Relaxed structures: P42/mnm RuO2(100) on Pnma NiGe(101)

6 cells of RuO2(100) on 3 of NiGe(101), with [010] along [1-1-1]; the film is strained by +1.1% and −4.3% in the plane and +2.6% along its normal. The learned potential PET-MAD placed the film on the substrate, for up to three pairs of terminations. DFT then relaxed up to 6 Å on each side of the interface, with the rest of the substrate held and the rest of the film rigid, and the same atoms of each slab alone.

The interface (36 Ge, 36 Ni, 72 O and 36 Ru atoms), relaxed in r2SCAN+rVV10:
180
Lattice="3.4257 7.8502 0 -10.2771 0 0 0 0 38.4" pbc="T T F"
Ge -7.71 1.438 6.875
Ge -4.284 1.438 6.875
Ge -0.858 1.438 6.875
Ni -7.707 3.746 7.01
Ni -4.281 3.746 7.01
Ni -0.855 3.746 7.01
Ni -5.999 7.663 7.06
Ni -2.574 7.663 7.06
Ni 0.852 7.663 7.06
Ge -4.285 6.05 7.505
Ge -0.859 6.05 7.505
Ge 2.567 6.05 7.505
Ge -5.992 3.99 8.496
Ge -2.567 3.99 8.496
Ge 0.859 3.99 8.496
Ge -9.419 0.804 9.141
Ge -5.993 0.804 9.141
Ge -2.568 0.804 9.141
Ni -7.706 2.419 9.29
Ni -4.28 2.419 9.29
Ni -0.855 2.419 9.29
Ni -5.997 6.31 9.307
Ni -2.571 6.31 9.307
Ni 0.855 6.31 9.307
Ni -7.709 0.187 10.76
Ni -4.283 0.187 10.76
Ni -0.857 0.187 10.76
Ni -5.995 4.065 10.82
Ni -2.57 4.065 10.82
Ni 0.856 4.065 10.82
Ge -7.709 5.719 10.871
Ge -4.283 5.719 10.871
Ge -0.857 5.719 10.871
Ge -7.709 2.523 11.584
Ge -4.284 2.523 11.584
Ge -0.858 2.523 11.584
Ge -9.431 0.434 12.399
Ge -6.006 0.445 12.376
Ge -2.555 0.43 12.411
Ge -2.595 5.102 12.998
Ge -5.964 5.089 13.067
Ge 0.844 5.091 13.072
Ni -0.869 6.751 13.095
Ni -5.958 2.781 13.223
Ni -2.581 2.77 13.216
Ni 0.82 2.773 13.238
Ni -4.297 6.749 13.179
Ni 2.581 6.737 13.223
Ni -1.023 4.416 14.629
Ni -7.665 4.515 14.634
Ni -9.423 0.532 14.725
Ni -5.984 0.554 14.701
Ni -4.166 4.483 14.7
Ni -2.579 0.46 14.753
Ge -0.931 2.112 14.835
Ge -7.696 2.204 14.77
Ge -4.224 2.157 14.832
Ge -0.915 6.749 15.365
Ge -4.268 6.812 15.499
Ge 2.573 6.827 15.588
Ge 0.775 4.646 16.122
Ge -5.941 4.826 16.349
Ge -2.512 4.785 16.558
Ge -9.282 1.6 16.866
Ge -6.097 1.696 16.918
Ni -4.295 3.244 16.944
Ni -0.767 3.17 16.993
Ni -7.748 3.343 16.991
Ni 0.725 6.826 16.986
Ni -2.528 7.22 16.955
Ni -5.973 6.972 17.104
Ge -3.104 1.183 17.372
O -1.664 2.006 18.223
O -8.966 0.483 18.383
O -7.361 4.464 18.44
O 0.198 5.795 18.388
O -4.529 3.145 18.712
O -2.716 6.948 18.679
Ru -5.485 4.794 19.142
Ru -0.818 7.373 19.117
Ru -7.09 0.789 19.175
Ru 0.267 2.155 19.226
Ru -2.644 3.554 19.188
Ru 2.007 6.024 19.203
O -0.793 3.689 19.942
O -5.318 1.001 19.991
O -8.199 2.306 19.954
O -3.686 4.997 19.987
O -6.496 6.259 20.006
O 0.982 7.549 19.964
O -0.23 1.018 20.661
O -3.057 2.349 20.66
O -5.949 3.663 20.674
O 1.477 4.945 20.679
O -1.337 6.281 20.697
O -4.215 7.577 20.702
Ru -2.018 0.866 21.45
Ru -4.873 2.163 21.445
Ru -7.729 3.468 21.451
Ru -0.312 4.793 21.462
Ru -3.158 6.109 21.475
Ru -6.01 7.407 21.465
O -3.802 0.712 22.302
O -6.66 2.012 22.301
O 0.754 3.315 22.293
O -2.1 4.636 22.303
O -4.945 5.952 22.32
O 2.468 7.252 22.303
O -8.947 0.719 22.919
O -1.524 2.028 22.91
O -4.378 3.331 22.905
O -7.235 4.632 22.912
O 0.185 5.939 22.924
O -2.658 7.258 22.929
Ru -7.16 0.856 23.763
Ru 0.26 2.163 23.758
Ru -2.597 3.467 23.757
Ru -5.45 4.775 23.756
Ru 1.973 6.084 23.759
Ru -0.878 7.397 23.759
O -5.381 0.986 24.614
O -8.236 2.294 24.614
O -0.813 3.602 24.614
O -3.668 4.911 24.614
O -6.523 6.219 24.614
O 0.9 7.527 24.614
O -0.243 0.986 25.186
O -3.098 2.294 25.186
O -5.952 3.603 25.186
O 1.47 4.911 25.186
O -1.385 6.219 25.186
O -4.239 7.528 25.186
Ru -2.018 0.855 26.047
Ru -4.872 2.163 26.047
Ru -7.727 3.472 26.047
Ru -0.305 4.78 26.047
Ru -3.16 6.089 26.047
Ru -6.014 7.397 26.047
O -3.8 0.724 26.891
O -6.654 2.032 26.891
O 0.768 3.341 26.891
O -2.087 4.649 26.891
O -4.941 5.957 26.891
O 2.481 7.266 26.891
O -8.94 0.726 27.497
O -1.517 2.035 27.497
O -4.372 3.343 27.497
O -7.227 4.651 27.497
O 0.196 5.96 27.497
O -2.659 7.268 27.497
Ru -7.155 0.864 28.348
Ru 0.268 2.172 28.348
Ru -2.587 3.481 28.348
Ru -5.442 4.789 28.348
Ru 1.98 6.097 28.348
Ru -0.874 7.406 28.348
O -5.371 1.006 29.188
O -8.225 2.314 29.188
O -0.803 3.623 29.188
O -3.658 4.931 29.188
O -6.512 6.239 29.188
O 0.91 7.548 29.188
O -0.224 1.018 29.812
O -3.078 2.326 29.812
O -5.933 3.635 29.812
O 1.489 4.943 29.812
O -1.366 6.251 29.812
O -4.22 7.56 29.812
Ru -2.049 0.792 30.646
Ru -4.903 2.1 30.646
Ru -7.758 3.409 30.646
Ru -0.336 4.717 30.646
Ru -3.19 6.025 30.646
Ru -6.045 7.334 30.646
O -3.729 0.899 31.54
O -6.584 2.208 31.54
O 0.839 3.516 31.54
O -2.016 4.824 31.54
O -4.871 6.133 31.54
O 2.551 7.441 31.54

The strained slab of P42/mnm RuO2(100) alone (72 O and 36 Ru atoms), relaxed in r2SCAN+rVV10:
108
Lattice="3.4257 7.8502 0 -10.2771 0 0 0 0 26.88" pbc="T T F"
O -8.858 0.942 6.777
O -1.436 2.25 6.777
O -4.291 3.558 6.777
O -7.146 4.867 6.777
O 0.277 6.175 6.777
O -2.578 7.483 6.777
Ru -7.202 0.799 7.698
Ru 0.221 2.108 7.698
Ru -2.634 3.416 7.698
Ru -5.489 4.724 7.698
Ru 1.933 6.033 7.698
Ru -0.921 7.341 7.698
O -5.384 1.029 8.538
O -8.238 2.337 8.538
O -0.816 3.645 8.538
O -3.671 4.954 8.538
O -6.525 6.262 8.538
O 0.897 7.57 8.538
O -0.245 1.009 9.159
O -3.1 2.318 9.159
O -5.955 3.626 9.159
O 1.468 4.934 9.159
O -1.387 6.243 9.159
O -4.242 7.551 9.159
Ru -2.029 0.873 9.995
Ru -4.884 2.182 9.995
Ru -7.738 3.49 9.995
Ru -0.316 4.798 9.995
Ru -3.171 6.107 9.995
Ru -6.026 7.415 9.995
O -3.818 0.725 10.841
O -6.673 2.033 10.841
O 0.749 3.342 10.841
O -2.106 4.65 10.841
O -4.96 5.958 10.841
O 2.462 7.267 10.841
O -8.96 0.723 11.45
O -1.538 2.032 11.45
O -4.392 3.34 11.45
O -7.247 4.648 11.45
O 0.175 5.957 11.45
O -2.679 7.265 11.45
Ru -7.178 0.856 12.298
Ru 0.244 2.164 12.298
Ru -2.611 3.473 12.298
Ru -5.466 4.781 12.298
Ru 1.957 6.09 12.298
Ru -0.898 7.398 12.298
O -5.395 0.991 13.151
O -8.25 2.299 13.151
O -0.827 3.607 13.151
O -3.682 4.916 13.151
O -6.537 6.224 13.151
O 0.886 7.532 13.151
O -0.257 0.991 13.724
O -3.112 2.299 13.724
O -5.966 3.607 13.724
O 1.456 4.916 13.724
O -1.399 6.224 13.724
O -4.254 7.533 13.724
Ru -2.032 0.86 14.584
Ru -4.886 2.168 14.584
Ru -7.741 3.477 14.584
Ru -0.319 4.785 14.584
Ru -3.174 6.093 14.584
Ru -6.028 7.402 14.584
O -3.814 0.729 15.428
O -6.668 2.037 15.428
O 0.754 3.345 15.428
O -2.101 4.654 15.428
O -4.956 5.962 15.428
O 2.467 7.271 15.428
O -8.954 0.731 16.034
O -1.531 2.04 16.034
O -4.386 3.348 16.034
O -7.241 4.656 16.034
O 0.181 5.965 16.034
O -2.673 7.273 16.034
Ru -7.169 0.869 16.885
Ru 0.254 2.177 16.885
Ru -2.601 3.486 16.885
Ru -5.456 4.794 16.885
Ru 1.966 6.102 16.885
Ru -0.888 7.411 16.885
O -5.385 1.011 17.725
O -8.239 2.319 17.725
O -0.817 3.628 17.725
O -3.672 4.936 17.725
O -6.526 6.244 17.725
O 0.896 7.553 17.725
O -0.238 1.023 18.349
O -3.092 2.331 18.349
O -5.947 3.64 18.349
O 1.475 4.948 18.349
O -1.38 6.256 18.349
O -4.234 7.565 18.349
Ru -2.063 0.797 19.183
Ru -4.917 2.105 19.183
Ru -7.772 3.414 19.183
Ru -0.35 4.722 19.183
Ru -3.205 6.03 19.183
Ru -6.059 7.339 19.183
O -3.743 0.904 20.077
O -6.598 2.213 20.077
O 0.824 3.521 20.077
O -2.03 4.829 20.077
O -4.885 6.138 20.077
O 2.537 7.446 20.077

The interface (36 Ge, 36 Ni, 72 O and 36 Ru atoms), relaxed in r2SCAN+rVV10:
180
Lattice="3.4257 7.8502 0 -10.2771 0 0 0 0 38.4" pbc="T T F"
Ge -5.997 4.12 6.625
Ge -2.571 4.12 6.625
Ge 0.855 4.12 6.625
Ge -9.418 0.811 7.214
Ge -5.993 0.811 7.214
Ge -2.567 0.811 7.214
Ni -7.706 2.486 7.37
Ni -4.28 2.486 7.37
Ni -0.855 2.486 7.37
Ni -5.995 6.335 7.54
Ni -2.569 6.335 7.54
Ni 0.857 6.335 7.54
Ni -7.708 0.154 8.826
Ni -4.282 0.154 8.826
Ni -0.856 0.154 8.826
Ni -5.996 3.997 8.964
Ni -2.57 3.997 8.964
Ni 0.855 3.997 8.964
Ge -7.709 5.662 8.964
Ge -4.283 5.662 8.964
Ge -0.857 5.662 8.964
Ge -7.709 2.457 9.664
Ge -4.283 2.457 9.664
Ge -0.858 2.457 9.664
Ge -9.42 0.367 10.479
Ge -5.994 0.367 10.479
Ge -2.568 0.367 10.479
Ge -5.993 5.027 11.173
Ge -2.567 5.027 11.173
Ge 0.859 5.027 11.173
Ni -4.279 6.677 11.249
Ni -0.853 6.677 11.249
Ni 2.573 6.677 11.249
Ni -5.995 2.706 11.311
Ni -2.569 2.706 11.311
Ni 0.856 2.706 11.311
Ni -0.896 4.376 12.733
Ni -9.402 0.403 12.79
Ni -5.983 0.435 12.806
Ni -2.596 0.427 12.797
Ni -7.656 4.411 12.787
Ni -4.282 4.412 12.781
Ge -7.684 2.08 12.89
Ge -4.303 2.108 12.937
Ge -0.857 2.051 12.871
Ge -0.875 6.707 13.53
Ge -4.243 6.743 13.615
Ge 2.551 6.763 13.589
Ge 0.846 4.651 14.288
Ge -5.949 4.697 14.445
Ge -2.578 4.652 14.455
Ge -9.327 1.432 15.011
Ge -2.658 1.483 15.036
Ni -0.849 3.061 15.027
Ni -7.667 3.108 15.116
Ge -5.98 1.433 15.195
Ni -2.444 6.983 15.243
Ni 0.724 6.994 15.222
Ni -4.295 3.135 15.278
Ni -5.984 6.986 15.301
Ni -0.9 0.787 16.29
Ni 0.628 4.741 16.53
Ni -4.169 0.909 16.738
Ni -7.761 1.059 16.746
Ge 2.441 6.284 16.681
Ni -5.771 4.807 16.765
Ni -2.728 4.922 16.774
Ge -4.182 6.66 16.902
Ge -0.915 6.336 17.034
Ge -0.426 2.833 17.29
Ge -7.754 3.691 17.351
Ge -4.368 3.035 17.669
O -2.777 3.809 18.355
O -0.78 7.669 18.359
O -7.066 1.307 18.473
O 2.21 6.69 18.463
O -5.479 5.337 18.586
O 0.276 2.148 18.785
Ru -5.285 1.378 19.29
Ru -0.758 3.969 19.415
Ru -3.635 5.389 19.381
Ru -2.449 0.077 19.451
Ru -8.128 2.628 19.458
Ru -6.473 6.647 19.6
O -1.81 5.495 20.112
O -3.51 1.523 20.219
O -6.323 2.839 20.184
O 1.038 4.13 20.199
O -4.664 6.815 20.309
O -0.717 0.226 20.375
O -5.822 0.235 20.829
O -4.115 4.193 20.838
O 0.442 6.741 20.817
O -1.256 2.857 20.893
O -6.975 5.425 20.888
O -8.677 1.551 20.975
Ru -7.579 0.13 21.737
Ru -3.045 2.72 21.673
Ru -5.885 3.99 21.679
Ru 1.507 5.305 21.683
Ru -1.334 6.628 21.651
Ru -0.182 1.422 21.752
O -4.82 2.557 22.538
O -7.692 3.846 22.532
O -0.281 5.164 22.52
O -3.093 6.487 22.544
O -1.99 1.281 22.564
O -5.957 7.811 22.585
O -2.551 3.88 23.14
O -5.403 5.171 23.138
O 2.019 6.482 23.133
O -0.83 7.789 23.126
O -7.098 1.267 23.184
O 0.312 2.579 23.188
Ru -2.481 0.078 23.989
Ru -5.321 1.39 24
Ru -8.179 2.712 24.013
Ru -0.767 4.016 24.002
Ru -3.618 5.315 23.991
Ru -6.476 6.616 23.993
O -0.694 0.216 24.853
O -3.548 1.524 24.853
O -6.403 2.832 24.853
O 1.019 4.141 24.853
O -1.836 5.449 24.853
O -4.69 6.757 24.853
O -5.833 0.216 25.425
O -8.688 1.524 25.425
O -1.265 2.833 25.425
O -4.12 4.141 25.425
O -6.975 5.449 25.425
O 0.447 6.758 25.425
Ru -7.608 0.085 26.286
Ru -0.185 1.393 26.286
Ru -3.04 2.702 26.286
Ru -5.895 4.01 26.286
Ru 1.528 5.319 26.286
Ru -1.327 6.627 26.286
O -1.967 1.262 27.13
O -4.822 2.57 27.13
O -7.677 3.879 27.13
O -0.255 5.187 27.13
O -3.109 6.495 27.13
O -5.964 7.804 27.13
O -7.107 1.265 27.736
O 0.315 2.573 27.736
O -2.54 3.881 27.736
O -5.394 5.19 27.736
O 2.028 6.498 27.736
O -0.827 7.806 27.736
Ru -2.468 0.094 28.587
Ru -5.322 1.402 28.587
Ru -8.177 2.711 28.587
Ru -0.755 4.019 28.587
Ru -3.61 5.327 28.587
Ru -6.464 6.636 28.587
O -0.684 0.236 29.427
O -3.538 1.544 29.427
O -6.393 2.853 29.427
O 1.029 4.161 29.427
O -1.825 5.469 29.427
O -4.68 6.778 29.427
O -5.814 0.248 30.051
O -8.668 1.556 30.051
O -1.246 2.865 30.051
O -4.101 4.173 30.051
O -6.956 5.481 30.051
O 0.467 6.79 30.051
Ru -7.639 0.022 30.885
Ru -0.216 1.33 30.885
Ru -3.071 2.639 30.885
Ru -5.926 3.947 30.885
Ru 1.497 5.255 30.885
Ru -1.358 6.564 30.885
O -9.319 0.129 31.779
O -1.897 1.438 31.779
O -4.751 2.746 31.779
O -7.606 4.054 31.779
O -0.184 5.363 31.779
O -3.039 6.671 31.779
